Relaxed structures from a DFT study of H2O adsorbed on Co/Si-terminated CoSi(100)

They can include metastable forms and reference structures, such as a clean host or a free molecule. Learned potentials proposed many of the starting structures, and made any amorphous part.

A slab (Co48H2OSi48), relaxed in rev-vdW-DF2 with the first 48 atoms held:
99
Lattice="12.4992 0 0 -3.1248 9.3744 0 0 0 22.5" pbc="T T F"
Co 0 2.219 6
Co 6.25 2.219 6
Co 3.125 5.344 6
Co 9.374 5.344 6
Co 0 8.469 6
Co 6.25 8.469 6
Si 0.983 0 6.055
Si 7.232 0 6.055
Si 4.107 3.125 6.055
Si 10.357 3.125 6.055
Si 0.983 6.25 6.055
Si 7.232 6.25 6.055
Si 4.687 0.58 6.874
Si 10.937 0.58 6.874
Co 2.468 1.562 6.929
Co 8.718 1.562 6.929
Si 1.562 3.704 6.874
Si 7.812 3.704 6.874
Co -0.657 4.687 6.929
Co 5.593 4.687 6.929
Si -1.562 6.829 6.874
Si 4.687 6.829 6.874
Co 2.468 7.812 6.929
Co 8.718 7.812 6.929
Co 4.687 2.468 8.21
Co 10.937 2.468 8.21
Co 1.562 5.593 8.21
Co 7.812 5.593 8.21
Co -1.562 8.718 8.21
Co 4.687 8.718 8.21
Si 0.58 1.562 8.264
Si 6.829 1.562 8.264
Si 3.704 4.687 8.264
Si 9.954 4.687 8.264
Si 0.58 7.812 8.264
Si 6.829 7.812 8.264
Co 5.344 0 9.139
Co 11.594 0 9.139
Si 3.125 0.983 9.084
Si 9.374 0.983 9.084
Co 2.219 3.125 9.139
Co 8.469 3.125 9.139
Si 0 4.107 9.084
Si 6.25 4.107 9.084
Co -0.906 6.25 9.139
Co 5.344 6.25 9.139
Si 3.125 7.232 9.084
Si 9.374 7.232 9.084
Co 0.011 2.217 10.426
Co 6.258 2.212 10.426
Co 9.387 5.339 10.427
Co 3.138 5.352 10.428
Co 0.013 8.465 10.426
Co 6.267 8.463 10.422
Si 4.106 3.124 10.488
Si 10.358 3.123 10.493
Si 7.235 6.246 10.493
Si 0.985 6.253 10.497
Si -2.142 9.371 10.491
Si 4.112 9.369 10.483
Si 4.696 0.565 11.325
Si 10.946 0.568 11.304
Co 2.48 1.54 11.302
Co 8.741 1.533 11.303
Si 1.566 3.698 11.304
Si 7.818 3.692 11.302
Co -0.641 4.662 11.315
Co 5.608 4.658 11.31
Si -1.555 6.817 11.305
Si 4.705 6.819 11.3
Co 2.481 7.807 11.34
Co 8.739 7.784 11.313
Co 4.723 2.487 12.607
Co 10.979 2.487 12.613
Co 1.605 5.613 12.615
Co 7.856 5.607 12.611
Co -1.511 8.74 12.612
Co 4.746 8.736 12.601
Si 6.847 1.531 12.766
Si 0.605 1.55 12.839
Si 3.737 4.667 12.844
Si 9.976 4.659 12.843
Si 0.607 7.789 12.838
Si 6.867 7.792 12.844
Co 2.209 3.078 13.412
Co 8.443 3.057 13.412
Co -0.917 6.196 13.412
Co 5.347 6.196 13.403
Co 8.467 9.321 13.408
Si 9.47 0.94 13.475
Si 3.191 0.958 13.45
Si 0.094 4.069 13.48
Si 6.339 4.064 13.476
Si 3.239 7.168 13.458
Si 9.472 7.195 13.477
Co 2.223 9.293 13.503
O 5.676 0.305 15.543
H 6.636 0.19 15.687
H 5.508 1.261 15.657

A slab (Co48H2OSi48), relaxed in rev-vdW-DF2 with the first 48 atoms held:
99
Lattice="12.4992 0 0 -3.1248 9.3744 0 0 0 22.5" pbc="T T F"
Co 0 2.219 6
Co 6.25 2.219 6
Co 3.125 5.344 6
Co 9.374 5.344 6
Co 0 8.469 6
Co 6.25 8.469 6
Si 0.983 0 6.055
Si 7.232 0 6.055
Si 4.107 3.125 6.055
Si 10.357 3.125 6.055
Si 0.983 6.25 6.055
Si 7.232 6.25 6.055
Si 4.687 0.58 6.874
Si 10.937 0.58 6.874
Co 2.468 1.562 6.929
Co 8.718 1.562 6.929
Si 1.562 3.704 6.874
Si 7.812 3.704 6.874
Co -0.657 4.687 6.929
Co 5.593 4.687 6.929
Si -1.562 6.829 6.874
Si 4.687 6.829 6.874
Co 2.468 7.812 6.929
Co 8.718 7.812 6.929
Co 4.687 2.468 8.21
Co 10.937 2.468 8.21
Co 1.562 5.593 8.21
Co 7.812 5.593 8.21
Co -1.562 8.718 8.21
Co 4.687 8.718 8.21
Si 0.58 1.562 8.264
Si 6.829 1.562 8.264
Si 3.704 4.687 8.264
Si 9.954 4.687 8.264
Si 0.58 7.812 8.264
Si 6.829 7.812 8.264
Co 5.344 0 9.139
Co 11.594 0 9.139
Si 3.125 0.983 9.084
Si 9.374 0.983 9.084
Co 2.219 3.125 9.139
Co 8.469 3.125 9.139
Si 0 4.107 9.084
Si 6.25 4.107 9.084
Co -0.906 6.25 9.139
Co 5.344 6.25 9.139
Si 3.125 7.232 9.084
Si 9.374 7.232 9.084
Co 0.009 2.212 10.427
Co 6.26 2.217 10.426
Co 3.137 5.339 10.426
Co 9.387 5.352 10.429
Co 0.018 8.463 10.422
Co 6.264 8.466 10.427
Si 4.108 3.123 10.493
Si 10.357 3.123 10.489
Si 0.986 6.246 10.493
Si 7.234 6.253 10.497
Si -2.138 9.371 10.483
Si 4.108 9.37 10.49
Si 4.695 0.568 11.303
Si 10.949 0.566 11.327
Co 2.489 1.533 11.304
Co 8.729 1.541 11.3
Si 1.568 3.691 11.302
Si 7.815 3.699 11.304
Co -0.642 4.657 11.311
Co 5.609 4.662 11.315
Si -1.545 6.818 11.3
Si 4.694 6.817 11.304
Co 2.489 7.785 11.313
Co 8.73 7.807 11.343
Co 4.729 2.487 12.611
Co 10.975 2.485 12.611
Co 1.608 5.608 12.61
Co 7.855 5.613 12.615
Co -1.504 8.735 12.594
Co 4.737 8.739 12.612
Si 0.6 1.526 12.791
Si 6.853 1.552 12.836
Si 3.728 4.661 12.843
Si 9.986 4.667 12.844
Si 0.615 7.792 12.843
Si 6.857 7.787 12.838
Si 9.431 0.962 13.44
Co 2.198 3.06 13.408
Co 8.456 3.08 13.412
Co -0.901 6.194 13.403
Co 5.333 6.197 13.411
Co 2.216 9.322 13.407
Si 3.22 0.94 13.472
Si 0.092 4.063 13.475
Si 6.343 4.071 13.482
Si 3.222 7.194 13.478
Si 9.492 7.174 13.465
Co 8.471 9.287 13.505
O 11.828 0.307 15.573
H 11.53 1.232 15.675
H 8.076 9.145 16.091
